Relaxed crystal structures

KGdCuO3 (C2/m), relaxed in r2SCAN:
{"group": "C2/m", "cell": {"a": 12.829, "b": 3.832, "c": 7.252, "beta": 104.61}, "sites": [["K", "4i", 0.1435, 0, 0.0628], ["Gd", "4i", 0.1501, 0, 0.5767], ["Cu", "4i", 0.4924, 0, 0.7124], ["O", "4i", 0.0072, 0, 0.3004], ["O", "4i", 0.3344, 0, 0.6321], ["O", "4i", 0.3527, 0, 0.2311]]}

KCuAsO4 (I-4), relaxed in r2SCAN:
{"group": "I-4", "cell": {"a": 5.59, "c": 6.728}, "sites": [["K", "2b", 0, 0, 0.5], ["Cu", "2c", 0, 0.5, 0.25], ["As", "2a", 0, 0, 0], ["O", "8g", 0.1369, 0.2078, 0.145]]}

KCuVO4 (I-4), relaxed in r2SCAN:
{"group": "I-4", "cell": {"a": 5.668, "c": 6.81}, "sites": [["K", "2b", 0, 0, 0.5], ["Cu", "2c", 0, 0.5, 0.25], ["V", "2a", 0, 0, 0], ["O", "8g", 0.1243, 0.212, 0.1478]]}

KCuAsO4 (Cc), relaxed in r2SCAN:
{"group": "Cc", "cell": {"a": 5.601, "b": 8.565, "c": 8.505, "beta": 90.36}, "sites": [["K", "4a", 0, 0.5187, 0.25], ["Cu", "4a", 0.008, 0.8383, 0.9172], ["As", "4a", 0.0084, 0.1976, 0.0302], ["O", "4a", 0.2027, 0.3499, 1.0149], ["O", "4a", 0.7926, 0.2169, 0.8901], ["O", "4a", 0.8759, 0.2122, 0.2083], ["O", "4a", 0.1581, 0.0275, 1.0064]]}

K2Cu3(AsO4)3 (I-4), relaxed in r2SCAN:
{"group": "I-4", "cell": {"a": 5.531, "c": 19.881}, "sites": [["K", "4e", 0, 0, 0.1675], ["Cu", "4f", 0, 0.5, 0.0687], ["Cu", "2d", 0, 0.5, 0.75], ["As", "2a", 0, 0, 0], ["As", "4e", 0, 0, 0.3393], ["O", "8g", 0.1483, 0.2039, 0.0485], ["O", "8g", 0.1352, 0.2225, 0.3839], ["O", "8g", 0.1318, 0.2116, 0.7112]]}

KCuAsO4 (I-4), relaxed in HSE06:
{"group": "I-4", "cell": {"a": 5.641, "c": 6.812}, "sites": [["K", "2b", 0, 0, 0.5], ["Cu", "2c", 0, 0.5, 0.25], ["As", "2a", 0, 0, 0], ["O", "8g", 0.1288, 0.2084, 0.1431]]}
